Relaxed crystal structures

Yb3Sn5 (Cmcm), relaxed in r2SCAN:
{"group": "Cmcm", "cell": {"a": 10.136, "b": 8.131, "c": 10.258}, "sites": [["Yb", "4c", 0, 0.1258, 0.25], ["Yb", "8e", 0.2939, 0, 0], ["Sn", "4c", 0, 0.5171, 0.25], ["Sn", "8f", 0, 0.1936, 0.5443], ["Sn", "8g", 0.2144, 0.7807, 0.25]]}

Sm3Ga2Sn3 (Cmcm), relaxed in r2SCAN:
{"group": "Cmcm", "cell": {"a": 9.965, "b": 7.992, "c": 10.047}, "sites": [["Sm", "4c", 0, 0.1406, 0.25], ["Sm", "8e", 0.2989, 0, 0], ["Ga", "8f", 0, 0.1813, 0.5432], ["Sn", "4c", 0, 0.5284, 0.25], ["Sn", "8g", 0.2, 0.7939, 0.25]]}

Ca3Sn5 (Cmcm), relaxed in r2SCAN:
{"group": "Cmcm", "cell": {"a": 10.346, "b": 8.316, "c": 10.529}, "sites": [["Ca", "4c", 0, 0.1408, 0.25], ["Ca", "8e", 0.2976, 0, 0], ["Sn", "4c", 0, 0.5327, 0.25], ["Sn", "8f", 0, 0.1892, 0.5482], ["Sn", "8g", 0.2071, 0.7897, 0.25]]}

Sr2CaSn5 (Cmcm), relaxed in r2SCAN:
{"group": "Cmcm", "cell": {"a": 10.621, "b": 8.553, "c": 10.745}, "sites": [["Sr", "8e", 0.2018, 0, 0], ["Ca", "4c", 0, 0.3486, 0.25], ["Sn", "4c", 0, 0.959, 0.25], ["Sn", "8f", 0, 0.3174, 0.5499], ["Sn", "8g", 0.1988, 0.7107, 0.25]]}

Ag5Sn3 (Cmcm), relaxed in r2SCAN:
{"group": "Cmcm", "cell": {"a": 9.079, "b": 6.989, "c": 10.484}, "sites": [["Ag", "4c", 0, 0.0257, 0.25], ["Ag", "8f", 0, 0.3174, 0.0557], ["Ag", "8g", 0.2254, 0.3181, 0.25], ["Sn", "4c", 0, 0.619, 0.25], ["Sn", "8e", 0.2044, 0, 0]]}

Pr3Sn5 (Cmcm), relaxed in r2SCAN:
{"group": "Cmcm", "cell": {"a": 10.327, "b": 8.25, "c": 10.68}, "sites": [["Pr", "4c", 0, 0.1384, 0.25], ["Pr", "8e", 0.3003, 0, 0], ["Sn", "4c", 0, 0.5277, 0.25], ["Sn", "8f", 0, 0.1765, 0.5486], ["Sn", "8g", 0.2101, 0.7849, 0.25]]}

Ce3Sn5 (Cmcm), relaxed in r2SCAN:
{"group": "Cmcm", "cell": {"a": 10.355, "b": 8.307, "c": 10.537}, "sites": [["Ce", "4c", 0, 0.1357, 0.25], ["Ce", "8e", 0.2974, 0, 0], ["Sn", "4c", 0, 0.5249, 0.25], ["Sn", "8f", 0, 0.1819, 0.5477], ["Sn", "8g", 0.21, 0.7832, 0.25]]}

Pr3In2Sn3 (Cmcm), relaxed in r2SCAN:
{"group": "Cmcm", "cell": {"a": 10.398, "b": 8.309, "c": 10.449}, "sites": [["Pr", "4c", 0, 0.1441, 0.25], ["Pr", "8e", 0.3001, 0, 0], ["Sn", "4c", 0, 0.5304, 0.25], ["In", "8f", 0, 0.1834, 0.5481], ["Sn", "8g", 0.2061, 0.7881, 0.25]]}
